Relaxed surfaces of Pb2ScTaO6 (R3)

Miller indices refer to the conventional cell with roughly a = 5.8 Å, c = 14.1 Å. A slab's termination, or an adsorbate's site, needn't be the most stable one. Unless it was free, the lattice is the bulk crystal's, which may come from another functional.

A (11-20) slab (36 O, 12 Pb, 6 Sc and 6 Ta atoms), relaxed in r2SCAN with the first 24 atoms held:
60
Lattice="5.803 0 0 0.0898 8.1744 0 0 0 32.2122" pbc="T T F"
O 4.23 0.031 13.208
O 4.483 3.931 13.246
O 1.486 3.957 13.218
O 1.396 0.045 13.435
O 2.891 6.209 14.568
Ta 3.011 0.076 14.709
Pb 0.376 2.291 14.709
Sc 3.084 4.184 14.709
Pb 0.463 6.407 14.709
O 2.853 2.001 14.823
O 1.374 4.118 16.087
O 1.627 8.018 16.125
O 4.433 8.044 16.097
O 4.343 4.132 16.314
O 5.748 2.122 17.447
Sc 0.138 0.096 17.588
Pb 3.32 2.32 17.588
Ta 0.154 4.164 17.588
Pb 3.323 6.378 17.588
O 5.799 6.089 17.702
O 4.23 0.031 18.966
O 4.483 3.931 19.004
O 1.486 3.957 18.976
O 1.396 0.045 19.193
O 1.738 0.113 7.51
O 4.773 0.09 7.82
Pb 0.613 6.577 8.37
Pb 0.524 1.742 8.649
Ta 3.211 0.036 8.793
O 3.068 6.195 8.791
O 2.982 2.07 8.96
Sc 3.028 4.163 9.25
O 1.242 8.124 10.016
O 1.418 4.199 10.352
O 4.374 4.174 10.57
O 4.143 8.147 10.561
O 5.742 2.112 11.689
Sc 0.1 0.047 11.788
Ta 0.174 4.134 11.828
Pb 3.355 2.126 11.852
Pb 3.352 6.302 11.888
O 5.754 6.089 11.982
O 2.889 6.195 20.298
Pb 0.387 2.248 20.417
Pb 0.479 6.267 20.395
Ta 3.025 0.065 20.475
Sc 3.056 4.154 20.509
O 2.826 2.001 20.559
O 1.173 4.148 21.695
O 4.496 8.122 21.825
O 1.667 8.034 21.871
O 4.087 4.155 22.297
Sc 0.122 0.02 23.05
O 0.118 2.092 23.348
Ta 0.353 4.134 23.479
O 0.127 6.133 23.49
Pb 3.467 2.439 23.75
Pb 3.489 5.785 23.874
O 1.924 4.092 24.447
O 4.696 4.068 24.792
